Relaxed surfaces of MgC2B2 (Pbcn)

Miller indices refer to the conventional cell with roughly a = 7.3 Å, b = 5.5 Å, c = 4.7 Å. A slab's termination, or an adsorbate's site, needn't be the most stable one. Unless it was free, the lattice is the bulk crystal's, which may come from another functional.

A (100) slab (16 B, 16 C and 8 Mg atoms), relaxed in PBEsol:
40
Lattice="4.7407 0 0 0 5.4183 0 0 0 29.0336" pbc="T T F"
Mg 1.207 0.692 7.395
B 4.324 0.625 8.95
C 2.763 0.658 8.925
C 0.402 4.7 8.879
C 0.377 2.007 9.038
B 1.972 2.027 9.047
B 4.319 3.366 8.956
B 2.002 4.698 8.979
C 2.768 3.361 9.175
Mg 3.557 1.819 10.819
Mg 1.174 3.618 10.831
B 0.412 2.042 12.639
C 1.987 2.028 12.565
B 2.782 3.378 12.644
C 4.357 3.393 12.568
B 2.783 0.669 12.706
B 0.412 4.751 12.714
C 4.357 0.683 12.784
C 1.987 4.737 12.796
Mg 1.187 0.909 14.513
Mg 3.554 4.509 14.521
C 2.754 0.682 16.238
C 0.383 4.735 16.25
B 4.328 0.667 16.32
B 1.957 4.749 16.328
B 1.959 2.04 16.389
B 4.328 3.376 16.394
C 0.383 2.026 16.465
C 2.754 3.39 16.468
Mg 3.567 1.801 18.203
Mg 1.183 3.6 18.215
C 1.972 2.058 19.859
B 2.769 3.392 19.987
C 4.364 3.412 19.996
B 2.739 0.72 20.055
B 0.422 2.052 20.078
B 0.417 4.793 20.084
C 1.977 4.761 20.109
C 4.339 0.718 20.154
Mg 3.533 4.727 21.638

A (100) slab (16 B, 16 C and 8 Mg atoms), relaxed in PBEsol with the first 20 atoms held:
40
Lattice="4.7407 0 0 0 5.4183 0 0 0 27.3114" pbc="T T F"
Mg 3.556 1.802 10.838
Mg 1.185 3.617 10.838
B 0.417 2.041 12.642
C 1.992 2.027 12.561
B 2.787 3.377 12.642
C 4.363 3.391 12.561
B 2.787 0.668 12.713
B 0.417 4.75 12.713
C 4.363 0.682 12.795
C 1.992 4.736 12.795
Mg 1.185 0.908 14.517
Mg 3.556 4.511 14.517
C 2.748 0.682 16.239
C 0.378 4.736 16.239
B 4.324 0.668 16.32
B 1.953 4.75 16.32
B 1.953 2.041 16.392
B 4.324 3.377 16.392
C 0.378 2.027 16.473
C 2.748 3.391 16.473
Mg 1.184 0.879 7.125
Mg 3.554 4.539 7.125
C 2.758 0.683 8.897
C 0.388 4.736 8.897
B 4.335 0.666 8.956
B 1.964 2.041 9.001
B 4.335 3.377 9.001
B 1.964 4.752 8.956
C 0.387 2.026 9.056
C 2.758 3.393 9.056
Mg 3.552 1.797 18.241
Mg 1.181 3.621 18.241
C 1.989 2.036 19.971
C 4.359 3.383 19.971
B 2.766 0.659 20.129
C 4.333 0.681 20.088
B 0.424 2.02 20.059
B 2.795 3.398 20.059
C 1.963 4.738 20.088
B 0.396 4.759 20.129
